Relaxed structures: P63/mmc LiO(11-20) on F-43m ZnTe(110)

2 cells of LiO(11-20) on 3 of ZnTe(110), with [0001] along [1-1-2]; the film is strained by −1.5% and −1.9% in the plane and +0.7% along its normal. The learned potential PET-MAD placed the film on the substrate, for up to three pairs of terminations. DFT then relaxed up to 6 Å on each side of the interface, with the rest of the substrate held and the rest of the film rigid, and the same atoms of each slab alone.

The strained slab of P63/mmc LiO(11-20) alone (88 Li and 88 O atoms), relaxed in r2SCAN+rVV10:
176
Lattice="4.303 6.0853 0 -8.606 6.0853 0 0 0 28.8" pbc="T T F"
O -0.768 1.473 6.642
O 0.112 2.719 6.641
Li -1.681 3.051 6.559
O -5.071 4.516 6.642
Li 1.437 5.416 6.558
O -0.356 5.747 6.641
O -4.191 5.762 6.641
Li -5.983 6.094 6.559
O 0.524 6.993 6.644
Li -2.866 8.457 6.558
O -4.659 8.79 6.642
O -3.779 10.035 6.643
Li -2.273 5.754 6.805
Li -6.577 8.797 6.805
Li -0.122 8.797 6.81
Li -4.424 11.84 6.81
O -2.987 3.049 8.105
Li -0.122 4.234 8.093
O 1.868 4.178 8.102
O -2.112 4.288 8.103
O 2.743 5.418 8.105
O -7.29 6.091 8.105
O -2.434 7.221 8.102
O -6.415 7.331 8.103
Li -4.425 7.277 8.094
Li 2.03 7.275 8.099
O -1.56 8.46 8.105
Li -2.273 10.318 8.098
Li 0.279 1.668 8.189
Li -4.024 4.711 8.189
Li -0.523 6.799 8.19
Li -4.826 9.842 8.19
O -0.887 1.557 9.737
O -0.013 2.809 9.737
Li -1.889 3.202 9.704
O -5.19 4.6 9.737
Li 1.646 5.264 9.704
O -0.231 5.657 9.736
Li -2.274 5.754 9.739
O -4.316 5.851 9.737
Li -6.192 6.244 9.704
O 0.644 6.909 9.737
Li -2.657 8.307 9.704
O -4.534 8.7 9.736
Li -6.577 8.796 9.739
Li -0.121 8.797 9.75
O -3.659 9.951 9.737
Li -4.424 11.84 9.75
Li 0.231 1.701 11.278
O -3.051 3.084 11.278
O 1.956 4.106 11.275
Li -0.121 4.234 11.278
O -2.201 4.359 11.278
Li -4.072 4.743 11.278
O 2.806 5.381 11.278
O -7.354 6.127 11.278
Li -0.476 6.766 11.277
O -2.347 7.149 11.275
Li -4.424 7.276 11.278
Li 2.032 7.274 11.278
O -6.504 7.402 11.278
O -1.497 8.424 11.278
Li -4.779 9.809 11.277
Li -2.271 10.316 11.278
O -0.899 1.563 12.839
O -0.049 2.838 12.839
Li -1.92 3.222 12.84
O -5.202 4.605 12.839
Li 1.675 5.245 12.839
O -0.195 5.628 12.837
Li -2.273 5.755 12.839
O -4.352 5.881 12.839
Li -6.223 6.265 12.84
O 0.654 6.902 12.84
Li -2.627 8.288 12.839
O -4.498 8.671 12.837
Li -6.576 8.798 12.839
Li -0.12 8.795 12.839
O -3.649 9.945 12.84
Li -4.423 11.838 12.839
Li 0.231 1.701 14.401
O -3.051 3.084 14.401
O 1.956 4.106 14.399
Li -0.121 4.234 14.401
O -2.201 4.359 14.401
Li -4.072 4.743 14.401
O 2.806 5.381 14.402
O -7.354 6.127 14.401
Li -0.476 6.766 14.4
O -2.347 7.149 14.399
Li -4.424 7.276 14.401
Li 2.032 7.274 14.401
O -6.504 7.402 14.401
O -1.497 8.424 14.402
Li -4.779 9.809 14.4
Li -2.271 10.316 14.401
O -0.899 1.563 15.962
O -0.049 2.838 15.962
Li -1.92 3.222 15.963
O -5.202 4.605 15.962
Li 1.675 5.245 15.962
O -0.195 5.628 15.96
Li -2.273 5.755 15.962
O -4.352 5.881 15.962
Li -6.223 6.265 15.963
O 0.654 6.902 15.963
Li -2.627 8.288 15.962
O -4.498 8.671 15.96
Li -6.576 8.798 15.962
Li -0.12 8.795 15.963
O -3.649 9.945 15.963
Li -4.423 11.838 15.963
Li 0.231 1.701 17.524
O -3.051 3.084 17.524
O 1.956 4.106 17.522
Li -0.121 4.234 17.524
O -2.201 4.359 17.524
Li -4.072 4.743 17.524
O 2.806 5.381 17.525
O -7.354 6.127 17.524
Li -0.476 6.766 17.523
O -2.347 7.149 17.522
Li -4.424 7.276 17.524
Li 2.032 7.274 17.524
O -6.504 7.402 17.524
O -1.497 8.424 17.525
Li -4.779 9.809 17.523
Li -2.271 10.316 17.524
Li -2.275 5.757 19.031
Li -6.578 8.799 19.031
Li -0.122 8.797 19.022
Li -4.425 11.839 19.022
O -0.886 1.558 19.064
O -0.015 2.808 19.066
Li -1.893 3.202 19.08
O -5.189 4.6 19.064
Li 1.646 5.263 19.078
O -0.23 5.657 19.061
O -4.318 5.851 19.066
Li -6.196 6.245 19.08
O 0.644 6.907 19.064
Li -2.657 8.306 19.078
O -4.532 8.699 19.061
O -3.659 9.95 19.064
Li 0.284 1.663 20.599
Li -4.019 4.706 20.599
Li -0.527 6.803 20.595
Li -4.83 9.845 20.595
O -2.983 3.046 20.681
Li -0.123 4.236 20.661
O 1.868 4.181 20.679
O -2.114 4.284 20.683
O 2.741 5.414 20.68
O -7.286 6.089 20.681
O -2.435 7.223 20.679
O -6.417 7.326 20.683
Li -4.426 7.279 20.661
Li 2.031 7.274 20.663
O -1.562 8.457 20.68
Li -2.272 10.317 20.663
Li -2.275 5.755 21.976
Li -6.578 8.797 21.976
Li -0.122 8.795 21.974
Li -4.425 11.838 21.974
O -0.364 5.756 22.145
O -4.667 8.799 22.145
O -0.751 1.467 22.151
O 0.123 2.709 22.158
Li -1.668 3.044 22.204
O -5.054 4.51 22.151
Li 1.424 5.419 22.202
O -4.18 5.752 22.158
Li -5.971 6.087 22.204
O 0.513 6.997 22.154
Li -2.879 8.462 22.202
O -3.79 10.039 22.154
